Relaxed crystal structures

Li2Mn3O7 (P-1), relaxed in r2SCAN:
{"group": "P-1", "cell": {"a": 5.922, "b": 6.394, "c": 7.464, "alpha": 103.82, "beta": 111.62, "gamma": 105.48}, "sites": [["Li", "2i", 0.2212, 0.2219, 0.0669], ["Li", "2i", 0.2228, 0.3444, 0.5335], ["Mn", "2i", 0.1412, 0.6416, 0.2227], ["Mn", "2i", 0.2811, 0.7755, 0.9198], ["Mn", "2i", 0.4188, 0.9194, 0.6406], ["O", "2i", 0.0772, 0.359, 0.2568], ["O", "2i", 0.0832, 0.7888, 0.4308], ["O", "2i", 0.2114, 0.9118, 0.1432], ["O", "2i", 0.214, 0.5077, 0.9904], ["O", "2i", 0.3498, 0.0534, 0.8616], ["O", "2i", 0.3975, 0.6738, 0.7305], ["O", "2i", 0.4976, 0.2039, 0.5749]]}

Yb2Fe3O7 (P63/mmc), relaxed in r2SCAN:
{"group": "P6_3/mmc", "cell": {"a": 3.451, "c": 28.443}, "sites": [["Yb", "4f", "1/3", "2/3", 0.1479], ["Fe", "2b", 0, 0, 0.25], ["Fe", "4f", "1/3", "2/3", 0.5422], ["O", "2c", "1/3", "2/3", 0.25], ["O", "4e", 0, 0, 0.182], ["O", "4f", "1/3", "2/3", 0.0323], ["O", "4f", "1/3", "2/3", 0.6082]]}

Lu2Fe3O7 (P63/mmc), relaxed in r2SCAN:
{"group": "P6_3/mmc", "cell": {"a": 3.428, "c": 28.474}, "sites": [["Lu", "4f", "1/3", "2/3", 0.1464], ["Fe", "2b", 0, 0, 0.25], ["Fe", "4f", "1/3", "2/3", 0.5406], ["O", "2c", "1/3", "2/3", 0.25], ["O", "4e", 0, 0, 0.1813], ["O", "4f", "1/3", "2/3", 0.0342], ["O", "4f", "1/3", "2/3", 0.6091]]}

Na2Mn3O7 (P-1), relaxed in r2SCAN:
{"group": "P-1", "cell": {"a": 6.432, "b": 6.966, "c": 7.481, "alpha": 110.08, "beta": 102.11, "gamma": 111.79}, "sites": [["Na", "2i", 0.1746, 0.1854, 0.3875], ["Na", "2i", 0.2464, 0.3007, -0.02], ["Mn", "2i", 0.1406, 0.6414, 0.4173], ["Mn", "2i", 0.2789, 0.7781, 0.8594], ["Mn", "2i", 0.426, 0.9156, 0.2776], ["O", "2i", 0.048, 0.3588, 0.2003], ["O", "2i", 0.1134, 0.8005, 0.2717], ["O", "2i", 0.1908, 0.5122, 0.6145], ["O", "2i", 0.2352, 0.9134, 0.6757], ["O", "2i", 0.3752, 0.6773, 0.043], ["O", "2i", 0.3746, 0.0547, 0.1056], ["O", "2i", 0.4721, 0.7932, 0.4637]]}

K2Mn3O7 (P-1), relaxed in r2SCAN:
{"group": "P-1", "cell": {"a": 7.033, "b": 7.615, "c": 7.557, "alpha": 109.87, "beta": 99.63, "gamma": 117.88}, "sites": [["K", "2i", 0.1906, 0.1974, 0.3955], ["K", "2i", 0.2494, 0.2918, 0.9726], ["Mn", "2i", 0.1398, 0.642, 0.4187], ["Mn", "2i", 0.2786, 0.7809, 0.8596], ["Mn", "2i", 0.4214, 0.9175, 0.2775], ["O", "2i", 0.0353, 0.3689, 0.2012], ["O", "2i", 0.1239, 0.7926, 0.28], ["O", "2i", 0.1827, 0.5261, 0.6148], ["O", "2i", 0.2503, 0.9066, 0.6789], ["O", "2i", 0.3571, 0.6902, 0.041], ["O", "2i", 0.3833, 0.0458, 0.1086], ["O", "2i", 0.4573, 0.8006, 0.4574]]}
